Relaxed structures: I41/amd YSi2(101) on Pnma Ca2Sn(001)

4 cells of YSi2(101) on 3 of Ca2Sn(001), with [010] along [100]; the film is strained by +0.0% and +0.0% in the plane and +0.1% along its normal. The learned potential PET-MAD placed the film on the substrate, for up to three pairs of terminations. DFT then relaxed up to 6 Å on each side of the interface, with the rest of the substrate held and the rest of the film rigid, and the same atoms of each slab alone.

The interface (60 Ca, 64 Si, 30 Sn and 32 Y atoms), relaxed in r2SCAN+rVV10:
186
Lattice="0 7.9072 0 -15.1215 0 0 0 0 51.2" pbc="T T F"
Ca -11.342 3.78 6.529
Ca -6.301 3.78 6.529
Ca -1.261 3.78 6.529
Sn -13.862 2.051 7.094
Sn -8.821 2.051 7.094
Sn -3.781 2.051 7.094
Ca -13.869 6.814 7.225
Ca -8.829 6.814 7.225
Ca -3.788 6.814 7.225
Ca -11.343 1.148 8.691
Ca -6.302 1.148 8.691
Ca -1.262 1.148 8.691
Sn -11.347 5.927 8.994
Sn -6.306 5.927 8.994
Sn -1.266 5.927 8.994
Ca -13.861 3.787 9.775
Ca -8.821 3.787 9.775
Ca -3.78 3.787 9.775
Ca -13.859 7.76 10.983
Ca -8.818 7.76 10.983
Ca -3.778 7.76 10.983
Sn -11.341 1.98 11.728
Sn -6.301 1.98 11.728
Sn -1.26 1.98 11.728
Ca -11.341 5.196 12.093
Ca -6.301 5.196 12.093
Ca -1.26 5.196 12.093
Ca -13.861 2.712 13.446
Ca -8.821 2.712 13.446
Ca -3.78 2.712 13.446
Sn -13.861 5.927 13.811
Sn -8.821 5.927 13.811
Sn -3.78 5.927 13.811
Ca -11.341 0.179 14.52
Ca -6.301 0.179 14.52
Ca -1.26 0.179 14.52
Ca -11.341 4.132 15.784
Ca -6.301 4.132 15.784
Ca -1.26 4.132 15.784
Sn -13.861 1.973 16.493
Sn -8.821 1.973 16.493
Sn -3.78 1.973 16.493
Ca -13.861 6.665 16.858
Ca -8.821 6.665 16.858
Ca -3.78 6.665 16.858
Ca -11.341 1.242 18.211
Ca -6.301 1.242 18.211
Ca -1.26 1.242 18.211
Sn -11.341 5.934 18.576
Sn -6.301 5.934 18.576
Sn -1.26 5.934 18.576
Ca -13.861 3.775 19.286
Ca -8.821 3.775 19.286
Ca -3.78 3.775 19.286
Ca -13.861 7.728 20.55
Ca -8.821 7.728 20.55
Ca -3.78 7.728 20.55
Sn -11.341 1.98 21.259
Sn -6.301 1.98 21.259
Sn -1.26 1.98 21.259
Ca -11.341 5.196 21.624
Ca -6.301 5.196 21.624
Ca -1.26 5.196 21.624
Ca -13.861 2.712 22.977
Ca -8.821 2.712 22.977
Ca -3.78 2.712 22.977
Sn -13.861 5.927 23.342
Sn -8.821 5.927 23.342
Sn -3.78 5.927 23.342
Ca -11.311 0.184 23.98
Ca -1.176 0.158 24.062
Ca -6.37 0.174 24.226
Ca -6.288 4.121 25.14
Ca -1.247 4.094 25.242
Ca -11.312 3.941 25.273
Sn -8.976 1.718 25.778
Sn -13.791 1.886 26.03
Sn -3.9 2.031 26.048
Ca -3.722 6.831 26.339
Ca -13.619 6.638 26.461
Ca -8.948 6.737 26.504
Sn -6.272 5.939 27.712
Ca -1.35 1.267 27.756
Ca -8.596 3.668 27.9
Sn -1.123 5.847 27.87
Ca -11.314 1.12 28.176
Ca -6.157 1.141 28.489
Ca -3.874 4.02 28.546
Sn -11.258 5.419 28.47
Ca -13.933 3.431 28.836
Si -7.658 6.9 29.941
Si -9.03 1.039 30.145
Si -1.763 7.207 30.138
Si -1.593 3.121 30.239
Si -9.249 5.169 30.304
Si -0.277 1.158 30.537
Si -7.882 3.106 30.541
Si -0.43 5.209 30.514
Si -13.1 1.214 30.94
Si -5.577 3.203 31.009
Si -5.509 6.99 30.971
Si -13.24 5.262 31.086
Y -10.965 3.213 31.747
Y -10.985 7.108 31.741
Y -3.395 1.182 31.796
Y -3.356 5.149 31.905
Y -7.352 1.167 32.724
Y -14.951 3.166 32.785
Y -7.337 5.135 32.758
Y -14.93 7.135 32.765
Si -12.652 1.205 33.312
Si -5.09 3.151 33.347
Si -5.159 7.131 33.328
Si -12.72 5.14 33.363
Si -10.366 1.206 33.92
Si -10.42 5.143 33.94
Si -2.833 7.134 33.938
Si -2.797 3.162 33.971
Si -9.13 7.109 34.204
Si -1.573 1.184 34.298
Si -9.138 3.185 34.255
Si -1.598 5.159 34.315
Si -14.385 1.202 34.911
Si -6.849 3.149 34.904
Si -6.853 7.123 34.936
Si -14.425 5.144 34.952
Y -4.476 1.198 35.559
Y -12.037 3.175 35.559
Y -4.476 5.152 35.559
Y -12.037 7.129 35.559
Y -8.517 1.188 36.514
Y -0.956 3.164 36.514
Y -8.517 5.141 36.514
Y -0.956 7.118 36.514
Si -13.711 1.213 37.154
Si -6.15 3.19 37.154
Si -13.711 5.167 37.154
Si -6.15 7.144 37.154
Si -11.405 1.19 37.784
Si -3.844 3.166 37.784
Si -11.405 5.143 37.784
Si -3.844 7.12 37.784
Si -2.623 1.193 38.107
Si -10.184 3.17 38.107
Si -2.623 5.147 38.107
Si -10.184 7.124 38.107
Si -0.321 1.171 38.738
Si -7.882 3.148 38.738
Si -0.321 5.125 38.738
Si -7.882 7.102 38.738
Y -5.51 1.198 39.38
Y -13.07 3.175 39.38
Y -5.51 5.152 39.38
Y -13.07 7.129 39.38
Y -9.598 1.187 40.292
Y -2.037 3.164 40.292
Y -9.598 5.14 40.292
Y -2.037 7.117 40.292
Si -14.735 1.197 40.932
Si -7.174 3.174 40.932
Si -14.735 5.151 40.932
Si -7.174 7.128 40.932
Si -12.468 1.191 41.657
Si -4.908 3.168 41.657
Si -12.468 5.145 41.657
Si -4.908 7.121 41.657
Si -3.689 1.19 41.947
Si -11.25 3.166 41.947
Si -3.689 5.143 41.947
Si -11.25 7.12 41.947
Si -1.359 1.193 42.476
Si -8.92 3.17 42.476
Si -1.359 5.146 42.476
Si -8.92 7.123 42.476
Y -6.711 1.194 43.13
Y -14.271 3.171 43.13
Y -6.711 5.148 43.13
Y -14.271 7.125 43.13
Y -10.403 1.193 44.01
Y -2.842 3.17 44.01
Y -10.403 5.147 44.01
Y -2.842 7.124 44.01
Si -0.764 1.193 44.712
Si -8.325 3.17 44.712
Si -0.764 5.146 44.712
Si -8.325 7.123 44.712

The strained slab of I41/amd YSi2(101) alone (64 Si and 32 Y atoms), relaxed in r2SCAN+rVV10:
96
Lattice="0 7.9072 0 -15.1215 0 0 0 0 28" pbc="T T F"
Si -9.12 1.178 6.777
Si -1.559 3.155 6.777
Si -9.12 5.131 6.777
Si -1.559 7.108 6.777
Si -0.322 1.178 7.032
Si -7.882 3.155 7.032
Si -0.322 5.131 7.032
Si -7.882 7.108 7.032
Si -13.16 1.177 7.614
Si -5.599 3.154 7.614
Si -13.16 5.131 7.614
Si -5.599 7.108 7.614
Y -3.411 1.178 8.283
Y -10.972 3.155 8.283
Y -3.411 5.132 8.283
Y -10.972 7.109 8.283
Y -7.33 1.177 9.344
Y -14.891 3.154 9.344
Y -7.33 5.13 9.344
Y -14.891 7.107 9.344
Si -12.666 1.18 9.909
Si -5.105 3.157 9.909
Si -12.666 5.134 9.909
Si -5.105 7.11 9.909
Si -10.36 1.178 10.455
Si -2.799 3.155 10.455
Si -10.36 5.131 10.455
Si -2.799 7.108 10.455
Si -1.573 1.177 10.825
Si -9.134 3.154 10.825
Si -1.573 5.13 10.825
Si -9.134 7.107 10.825
Si -14.393 1.174 11.491
Si -6.832 3.151 11.491
Si -14.393 5.128 11.491
Si -6.832 7.104 11.491
Y -4.458 1.182 12.118
Y -12.019 3.159 12.118
Y -4.458 5.136 12.118
Y -12.019 7.112 12.118
Y -8.499 1.171 13.072
Y -0.938 3.148 13.072
Y -8.499 5.125 13.072
Y -0.938 7.101 13.072
Si -13.693 1.197 13.713
Si -6.132 3.174 13.713
Si -13.693 5.151 13.713
Si -6.132 7.127 13.713
Si -11.387 1.173 14.343
Si -3.826 3.15 14.343
Si -11.387 5.127 14.343
Si -3.826 7.103 14.343
Si -2.605 1.177 14.666
Si -10.166 3.154 14.666
Si -2.605 5.13 14.666
Si -10.166 7.107 14.666
Si -0.303 1.155 15.297
Si -7.864 3.132 15.297
Si -0.303 5.109 15.297
Si -7.864 7.085 15.297
Y -5.492 1.182 15.939
Y -13.053 3.159 15.939
Y -5.492 5.136 15.939
Y -13.053 7.112 15.939
Y -9.58 1.17 16.851
Y -2.019 3.147 16.851
Y -9.58 5.124 16.851
Y -2.019 7.101 16.851
Si -14.717 1.181 17.491
Si -7.156 3.158 17.491
Si -14.717 5.134 17.491
Si -7.156 7.111 17.491
Si -12.45 1.175 18.216
Si -4.89 3.151 18.216
Si -12.45 5.128 18.216
Si -4.89 7.105 18.216
Si -3.671 1.173 18.506
Si -11.232 3.15 18.506
Si -3.671 5.127 18.506
Si -11.232 7.104 18.506
Si -1.341 1.176 19.035
Si -8.902 3.153 19.035
Si -1.341 5.13 19.035
Si -8.902 7.107 19.035
Y -6.693 1.178 19.689
Y -14.254 3.155 19.689
Y -6.693 5.131 19.689
Y -14.254 7.108 19.689
Y -10.385 1.177 20.569
Y -2.825 3.154 20.569
Y -10.385 5.13 20.569
Y -2.825 7.107 20.569
Si -0.746 1.176 21.27
Si -8.307 3.153 21.27
Si -0.746 5.13 21.27
Si -8.307 7.107 21.27

The interface (60 Ca, 64 Si, 30 Sn and 32 Y atoms), relaxed in r2SCAN+rVV10:
186
Lattice="0 7.9072 0 -15.1215 0 0 0 0 51.2" pbc="T T F"
Ca -11.342 3.78 6.519
Ca -6.301 3.78 6.519
Ca -1.261 3.78 6.519
Sn -13.862 2.051 7.083
Sn -8.821 2.051 7.083
Sn -3.781 2.051 7.083
Ca -13.869 6.814 7.215
Ca -8.829 6.814 7.215
Ca -3.788 6.814 7.215
Ca -11.343 1.148 8.68
Ca -6.302 1.148 8.68
Ca -1.262 1.148 8.68
Sn -11.347 5.927 8.983
Sn -6.306 5.927 8.983
Sn -1.266 5.927 8.983
Ca -13.861 3.787 9.765
Ca -8.821 3.787 9.765
Ca -3.78 3.787 9.765
Ca -13.859 7.76 10.973
Ca -8.818 7.76 10.973
Ca -3.778 7.76 10.973
Sn -11.341 1.98 11.717
Sn -6.301 1.98 11.717
Sn -1.26 1.98 11.717
Ca -11.341 5.196 12.082
Ca -6.301 5.196 12.082
Ca -1.26 5.196 12.082
Ca -13.861 2.712 13.435
Ca -8.821 2.712 13.435
Ca -3.78 2.712 13.435
Sn -13.861 5.927 13.8
Sn -8.821 5.927 13.8
Sn -3.78 5.927 13.8
Ca -11.341 0.179 14.51
Ca -6.301 0.179 14.51
Ca -1.26 0.179 14.51
Ca -11.341 4.132 15.774
Ca -6.301 4.132 15.774
Ca -1.26 4.132 15.774
Sn -13.861 1.973 16.483
Sn -8.821 1.973 16.483
Sn -3.78 1.973 16.483
Ca -13.861 6.665 16.848
Ca -8.821 6.665 16.848
Ca -3.78 6.665 16.848
Ca -11.341 1.242 18.201
Ca -6.301 1.242 18.201
Ca -1.26 1.242 18.201
Sn -11.341 5.934 18.566
Sn -6.301 5.934 18.566
Sn -1.26 5.934 18.566
Ca -13.861 3.775 19.276
Ca -8.821 3.775 19.276
Ca -3.78 3.775 19.276
Ca -13.861 7.728 20.539
Ca -8.821 7.728 20.539
Ca -3.78 7.728 20.539
Sn -11.341 1.98 21.249
Sn -6.301 1.98 21.249
Sn -1.26 1.98 21.249
Ca -11.341 5.196 21.614
Ca -6.301 5.196 21.614
Ca -1.26 5.196 21.614
Ca -13.861 2.712 22.967
Ca -8.821 2.712 22.967
Ca -3.78 2.712 22.967
Sn -13.861 5.927 23.332
Sn -8.821 5.927 23.332
Sn -3.78 5.927 23.332
Ca -11.328 0.174 24.048
Ca -6.294 0.183 24.012
Ca -1.276 0.163 24.038
Ca -6.309 4.031 25.185
Ca -11.358 4.124 25.219
Ca -1.234 4.154 25.248
Sn -3.91 1.793 25.849
Sn -8.751 1.82 25.905
Sn -13.892 1.917 25.945
Ca -13.814 6.73 26.459
Ca -8.742 6.722 26.52
Ca -3.895 6.712 26.552
Ca -1.367 1.214 27.768
Ca -11.367 1.324 27.829
Sn -11.288 5.654 28.125
Sn -1.23 5.763 28.082
Ca -6.222 1.127 28.17
Ca -8.736 3.709 28.248
Ca -3.846 3.75 28.169
Ca -13.93 3.765 28.527
Sn -6.397 5.761 28.661
Si -11.277 3.562 30.02
Si -3.778 1.557 30.068
Si -3.973 5.675 30.215
Si -11.382 7.583 30.168
Y -9.135 5.698 30.844
Y -1.734 7.471 30.837
Y -1.76 3.677 30.868
Y -9.225 1.583 30.956
Y -12.969 1.638 31.741
Y -5.512 3.617 31.678
Y -12.931 5.591 31.736
Y -5.499 7.56 31.754
Si -3.238 1.63 32.345
Si -10.76 3.631 32.324
Si -3.249 5.584 32.415
Si -10.75 7.564 32.403
Si -0.913 1.63 32.873
Si -8.471 3.62 32.908
Si -0.899 5.581 32.902
Si -8.446 7.564 32.969
Si -7.223 1.654 33.239
Si -14.763 3.605 33.151
Si -7.23 5.582 33.243
Si -14.759 7.558 33.155
Si -4.957 1.636 33.914
Si -12.483 3.616 33.904
Si -4.978 5.575 33.945
Si -12.507 7.557 33.925
Y -2.543 7.569 34.548
Y -10.113 1.645 34.58
Y -2.548 3.606 34.553
Y -10.112 5.587 34.56
Y -14.229 1.635 35.445
Y -14.213 5.58 35.449
Y -6.657 3.604 35.484
Y -6.652 7.563 35.487
Si -4.233 1.652 36.136
Si -11.794 3.628 36.136
Si -4.233 5.605 36.136
Si -11.794 7.582 36.136
Si -1.927 1.628 36.766
Si -9.487 3.605 36.766
Si -1.927 5.581 36.766
Si -9.487 7.558 36.766
Si -8.267 1.632 37.089
Si -0.706 3.608 37.089
Si -8.267 5.585 37.089
Si -0.706 7.562 37.089
Si -5.965 1.61 37.72
Si -13.525 3.586 37.72
Si -5.965 5.563 37.72
Si -13.525 7.54 37.72
Y -11.153 1.637 38.362
Y -3.593 3.614 38.362
Y -11.153 5.59 38.362
Y -3.593 7.567 38.362
Y -0.073 1.626 39.316
Y -7.633 3.603 39.316
Y -0.073 5.579 39.316
Y -7.633 7.556 39.316
Si -5.278 1.635 39.943
Si -12.839 3.612 39.943
Si -5.278 5.589 39.943
Si -12.839 7.566 39.943
Si -2.979 1.63 40.601
Si -10.54 3.607 40.601
Si -2.979 5.584 40.601
Si -10.54 7.561 40.601
Si -9.308 1.63 40.916
Si -1.747 3.607 40.916
Si -9.308 5.583 40.916
Si -1.747 7.56 40.916
Si -7.009 1.628 41.55
Si -14.57 3.605 41.55
Si -7.009 5.582 41.55
Si -14.57 7.559 41.55
Y -12.334 1.631 42.122
Y -4.774 3.608 42.122
Y -12.334 5.584 42.122
Y -4.774 7.561 42.122
Y -1.201 1.631 43.182
Y -8.762 3.608 43.182
Y -1.201 5.585 43.182
Y -8.762 7.562 43.182
Si -6.527 1.635 43.833
Si -14.088 3.612 43.833
Si -6.527 5.589 43.833
Si -14.088 7.566 43.833
Si -4.197 1.627 44.344
Si -11.758 3.604 44.344
Si -4.197 5.581 44.344
Si -11.758 7.558 44.344
Si -10.563 1.627 44.712
Si -3.002 3.604 44.712
Si -10.563 5.58 44.712
Si -3.002 7.557 44.712

The strained slab of I41/amd YSi2(101) alone (64 Si and 32 Y atoms), relaxed in r2SCAN+rVV10:
96
Lattice="0 7.9072 0 -15.1215 0 0 0 0 28" pbc="T T F"
Si -3.984 1.639 6.738
Si -11.545 3.616 6.739
Si -3.984 5.593 6.738
Si -11.545 7.57 6.738
Y -9.5 1.64 7.391
Y -1.939 3.617 7.392
Y -9.5 5.594 7.391
Y -1.939 7.57 7.392
Y -13.052 1.639 8.364
Y -5.491 3.616 8.364
Y -13.052 5.593 8.364
Y -5.491 7.569 8.364
Si -3.334 1.641 8.968
Si -10.895 3.618 8.968
Si -3.334 5.595 8.968
Si -10.895 7.572 8.968
Si -0.986 1.64 9.345
Si -8.547 3.616 9.345
Si -0.986 5.593 9.345
Si -8.547 7.57 9.345
Si -7.332 1.639 9.768
Si -14.892 3.616 9.768
Si -7.332 5.593 9.768
Si -14.892 7.569 9.768
Si -5.06 1.635 10.515
Si -12.621 3.612 10.515
Si -5.06 5.589 10.515
Si -12.621 7.566 10.515
Y -10.16 1.643 11.121
Y -2.599 3.62 11.121
Y -10.16 5.597 11.121
Y -2.599 7.573 11.121
Y -14.311 1.634 12.019
Y -6.75 3.611 12.019
Y -14.311 5.588 12.019
Y -6.75 7.565 12.019
Si -4.285 1.657 12.697
Si -11.846 3.634 12.697
Si -4.285 5.611 12.697
Si -11.846 7.587 12.697
Si -1.979 1.633 13.327
Si -9.54 3.61 13.327
Si -1.979 5.587 13.327
Si -9.54 7.563 13.327
Si -8.319 1.637 13.65
Si -0.758 3.614 13.65
Si -8.319 5.59 13.65
Si -0.758 7.567 13.65
Si -6.017 1.615 14.281
Si -13.577 3.592 14.281
Si -6.017 5.569 14.281
Si -13.577 7.545 14.281
Y -11.205 1.642 14.923
Y -3.645 3.619 14.923
Y -11.205 5.596 14.923
Y -3.645 7.572 14.923
Y -0.125 1.631 15.878
Y -7.685 3.608 15.878
Y -0.125 5.585 15.878
Y -7.685 7.562 15.878
Si -5.33 1.641 16.504
Si -12.891 3.617 16.504
Si -5.33 5.594 16.504
Si -12.891 7.571 16.504
Si -3.031 1.636 17.163
Si -10.592 3.612 17.163
Si -3.031 5.589 17.163
Si -10.592 7.566 17.163
Si -9.36 1.635 17.477
Si -1.799 3.612 17.477
Si -9.36 5.589 17.477
Si -1.799 7.565 17.477
Si -7.061 1.634 18.111
Si -14.622 3.611 18.111
Si -7.061 5.587 18.111
Si -14.622 7.564 18.111
Y -12.386 1.636 18.683
Y -4.826 3.613 18.683
Y -12.386 5.59 18.683
Y -4.826 7.566 18.683
Y -1.253 1.637 19.744
Y -8.814 3.613 19.744
Y -1.253 5.59 19.744
Y -8.814 7.567 19.744
Si -6.579 1.641 20.394
Si -14.14 3.618 20.394
Si -6.579 5.594 20.394
Si -14.14 7.571 20.394
Si -4.249 1.633 20.905
Si -11.81 3.609 20.905
Si -4.249 5.586 20.905
Si -11.81 7.563 20.905
Si -10.615 1.632 21.273
Si -3.054 3.609 21.273
Si -10.615 5.586 21.273
Si -3.054 7.562 21.273

The interface (60 Ca, 64 Si, 30 Sn and 32 Y atoms), relaxed in r2SCAN+rVV10:
186
Lattice="0 7.9072 0 -15.1215 0 0 0 0 51.2" pbc="T T F"
Ca -11.342 3.78 6.649
Ca -6.301 3.78 6.649
Ca -1.261 3.78 6.649
Sn -13.862 2.051 7.214
Sn -8.821 2.051 7.214
Sn -3.781 2.051 7.214
Ca -13.869 6.814 7.345
Ca -8.829 6.814 7.345
Ca -3.788 6.814 7.345
Ca -11.343 1.148 8.811
Ca -6.302 1.148 8.811
Ca -1.262 1.148 8.811
Sn -11.347 5.927 9.114
Sn -6.306 5.927 9.114
Sn -1.266 5.927 9.114
Ca -13.861 3.787 9.895
Ca -8.821 3.787 9.895
Ca -3.78 3.787 9.895
Ca -13.859 7.76 11.104
Ca -8.818 7.76 11.104
Ca -3.778 7.76 11.104
Sn -11.341 1.98 11.848
Sn -6.301 1.98 11.848
Sn -1.26 1.98 11.848
Ca -11.341 5.196 12.213
Ca -6.301 5.196 12.213
Ca -1.26 5.196 12.213
Ca -13.861 2.712 13.566
Ca -8.821 2.712 13.566
Ca -3.78 2.712 13.566
Sn -13.861 5.927 13.931
Sn -8.821 5.927 13.931
Sn -3.78 5.927 13.931
Ca -11.341 0.179 14.64
Ca -6.301 0.179 14.64
Ca -1.26 0.179 14.64
Ca -11.341 4.132 15.904
Ca -6.301 4.132 15.904
Ca -1.26 4.132 15.904
Sn -13.861 1.973 16.613
Sn -8.821 1.973 16.613
Sn -3.78 1.973 16.613
Ca -13.861 6.665 16.979
Ca -8.821 6.665 16.979
Ca -3.78 6.665 16.979
Ca -11.341 1.242 18.332
Ca -6.301 1.242 18.332
Ca -1.26 1.242 18.332
Sn -11.341 5.934 18.697
Sn -6.301 5.934 18.697
Sn -1.26 5.934 18.697
Ca -13.861 3.775 19.406
Ca -8.821 3.775 19.406
Ca -3.78 3.775 19.406
Ca -13.861 7.728 20.67
Ca -8.821 7.728 20.67
Ca -3.78 7.728 20.67
Sn -11.341 1.98 21.379
Sn -6.301 1.98 21.379
Sn -1.26 1.98 21.379
Ca -11.341 5.196 21.744
Ca -6.301 5.196 21.744
Ca -1.26 5.196 21.744
Ca -13.861 2.712 23.097
Ca -8.821 2.712 23.097
Ca -3.78 2.712 23.097
Sn -13.861 5.927 23.462
Sn -8.821 5.927 23.462
Sn -3.78 5.927 23.462
Ca -11.342 0.173 24.179
Ca -6.332 0.184 24.186
Ca -1.262 0.171 24.178
Ca -1.248 4.036 25.354
Ca -11.36 4.139 25.392
Ca -6.378 4.061 25.366
Sn -3.837 1.776 26.017
Sn -8.751 1.96 26.13
Sn -13.9 1.941 26.165
Ca -3.848 6.757 26.47
Ca -8.833 6.673 26.559
Ca -13.882 6.759 26.56
Ca -11.205 1.436 27.883
Ca -3.844 3.875 28.045
Sn -1.414 5.823 28.136
Ca -6.468 1.068 28.202
Sn -11.384 5.772 28.168
Sn -6.242 5.837 28.209
Ca -1.214 1.081 28.411
Ca -14.058 3.972 28.643
Ca -8.576 3.986 29.095
Si -1.677 3.792 29.892
Y -3.875 5.942 30.678
Y -11.621 7.666 30.828
Y -3.9 1.984 30.889
Y -11.529 3.994 30.92
Si -9.5 1.839 31.066
Si -6.928 5.921 31.097
Si -1.815 7.873 31.237
Si -7.021 1.976 31.274
Si -9.331 5.886 31.337
Si -15.051 3.909 31.536
Si -14.586 7.838 31.676
Si -13.501 2.043 31.905
Si -5.858 7.872 32.038
Si -5.848 3.974 32.103
Si -13.52 5.744 32.113
Si -11.151 1.877 32.828
Si -3.486 3.956 32.803
Si -3.572 7.871 32.84
Si -11.103 5.887 32.926
Y -8.742 3.873 33.411
Y -8.662 7.865 33.395
Y -1.162 1.928 33.5
Y -1.17 5.903 33.49
Y -5.208 1.957 34.412
Y -5.191 5.882 34.436
Y -12.776 7.856 34.417
Y -12.728 3.904 34.462
Si -10.377 1.909 35.036
Si -2.848 3.908 35.054
Si -10.352 5.878 35.112
Si -2.846 7.865 35.058
Si -8.068 1.925 35.6
Si -8.047 5.879 35.599
Si -0.529 3.902 35.653
Si -0.53 7.854 35.658
Si -14.417 1.926 35.995
Si -6.856 3.903 35.995
Si -14.417 5.88 35.995
Si -6.856 7.856 35.995
Si -12.115 1.948 36.625
Si -4.554 3.925 36.625
Si -12.115 5.902 36.625
Si -4.554 7.878 36.625
Y -2.182 1.921 37.268
Y -9.742 3.898 37.268
Y -2.182 5.874 37.268
Y -9.742 7.851 37.268
Y -6.222 1.932 38.222
Y -13.783 3.909 38.222
Y -6.222 5.885 38.222
Y -13.783 7.862 38.222
Si -11.416 1.906 38.863
Si -3.856 3.883 38.863
Si -11.416 5.86 38.863
Si -3.856 7.836 38.863
Si -9.11 1.93 39.492
Si -1.549 3.907 39.492
Si -9.11 5.883 39.492
Si -1.549 7.86 39.492
Si -0.329 1.926 39.816
Si -7.889 3.903 39.816
Si -0.329 5.88 39.816
Si -7.889 7.856 39.816
Si -13.166 1.93 40.397
Si -5.606 3.907 40.397
Si -13.166 5.884 40.397
Si -5.606 7.86 40.397
Y -3.189 1.92 41.063
Y -10.75 3.897 41.063
Y -3.189 5.873 41.063
Y -10.75 7.85 41.063
Y -7.293 1.925 42.069
Y -14.854 3.902 42.069
Y -7.293 5.879 42.069
Y -14.854 7.855 42.069
Si -12.475 1.919 42.592
Si -4.914 3.896 42.592
Si -12.475 5.873 42.592
Si -4.914 7.85 42.592
Si -10.113 1.924 43.375
Si -2.552 3.901 43.375
Si -10.113 5.878 43.375
Si -2.552 7.855 43.375
Si -1.326 1.924 43.871
Si -8.887 3.9 43.871
Si -1.326 5.877 43.871
Si -8.887 7.854 43.871
Si -14.083 1.921 44.341
Si -6.522 3.898 44.341
Si -14.083 5.875 44.341
Si -6.522 7.852 44.341
Y -4.404 1.919 44.583
Y -11.964 3.896 44.583
Y -4.404 5.873 44.583
Y -11.964 7.85 44.583

The strained slab of I41/amd YSi2(101) alone (64 Si and 32 Y atoms), relaxed in r2SCAN+rVV10:
96
Lattice="0 7.9072 0 -15.1215 0 0 0 0 26.88" pbc="T T F"
Y -4.049 1.925 6.579
Y -11.608 3.901 6.579
Y -4.049 5.879 6.579
Y -11.608 7.855 6.579
Si -9.506 1.923 6.861
Si -1.946 3.9 6.86
Si -9.506 5.877 6.861
Si -1.946 7.854 6.86
Si -7.144 1.924 7.338
Si -14.706 3.9 7.34
Si -7.144 5.877 7.337
Si -14.707 7.854 7.34
Si -13.455 1.924 7.751
Si -5.894 3.901 7.753
Si -13.456 5.878 7.75
Si -5.894 7.855 7.753
Si -11.144 1.925 8.584
Si -3.583 3.902 8.584
Si -11.144 5.879 8.584
Si -3.583 7.856 8.585
Y -1.199 1.921 9.132
Y -8.76 3.899 9.132
Y -1.199 5.876 9.132
Y -8.76 7.852 9.132
Y -5.294 1.926 10.087
Y -12.855 3.902 10.086
Y -5.294 5.879 10.087
Y -12.856 7.856 10.086
Si -10.421 1.917 10.782
Si -2.86 3.894 10.782
Si -10.421 5.871 10.782
Si -2.86 7.848 10.782
Si -8.126 1.919 11.349
Si -0.565 3.896 11.35
Si -8.126 5.873 11.349
Si -0.565 7.85 11.35
Si -14.479 1.919 11.688
Si -6.918 3.896 11.688
Si -14.479 5.873 11.688
Si -6.918 7.85 11.688
Si -12.177 1.941 12.319
Si -4.616 3.918 12.319
Si -12.177 5.895 12.319
Si -4.616 7.871 12.319
Y -2.244 1.914 12.961
Y -9.805 3.891 12.961
Y -2.244 5.868 12.961
Y -9.805 7.844 12.961
Y -6.285 1.925 13.916
Y -13.846 3.902 13.916
Y -6.285 5.878 13.916
Y -13.846 7.855 13.916
Si -11.479 1.899 14.557
Si -3.918 3.876 14.557
Si -11.479 5.853 14.557
Si -3.918 7.829 14.557
Si -9.173 1.923 15.186
Si -1.612 3.9 15.186
Si -9.173 5.877 15.186
Si -1.612 7.853 15.186
Si -0.391 1.919 15.51
Si -7.952 3.896 15.51
Si -0.391 5.873 15.51
Si -7.952 7.85 15.51
Si -13.229 1.923 16.091
Si -5.668 3.9 16.091
Si -13.229 5.877 16.091
Si -5.668 7.853 16.091
Y -3.252 1.913 16.756
Y -10.813 3.89 16.756
Y -3.252 5.866 16.756
Y -10.813 7.843 16.756
Y -7.355 1.918 17.763
Y -14.916 3.895 17.763
Y -7.355 5.872 17.763
Y -14.916 7.849 17.763
Si -12.537 1.912 18.286
Si -4.977 3.889 18.286
Si -12.537 5.866 18.286
Si -4.977 7.843 18.286
Si -10.176 1.918 19.069
Si -2.615 3.894 19.069
Si -10.176 5.871 19.069
Si -2.615 7.848 19.069
Si -1.389 1.917 19.565
Si -8.949 3.894 19.565
Si -1.389 5.87 19.565
Si -8.949 7.847 19.565
Si -14.146 1.915 20.035
Si -6.585 3.891 20.035
Si -14.146 5.868 20.035
Si -6.585 7.845 20.035
Y -4.466 1.912 20.277
Y -12.027 3.889 20.277
Y -4.466 5.866 20.277
Y -12.027 7.843 20.277
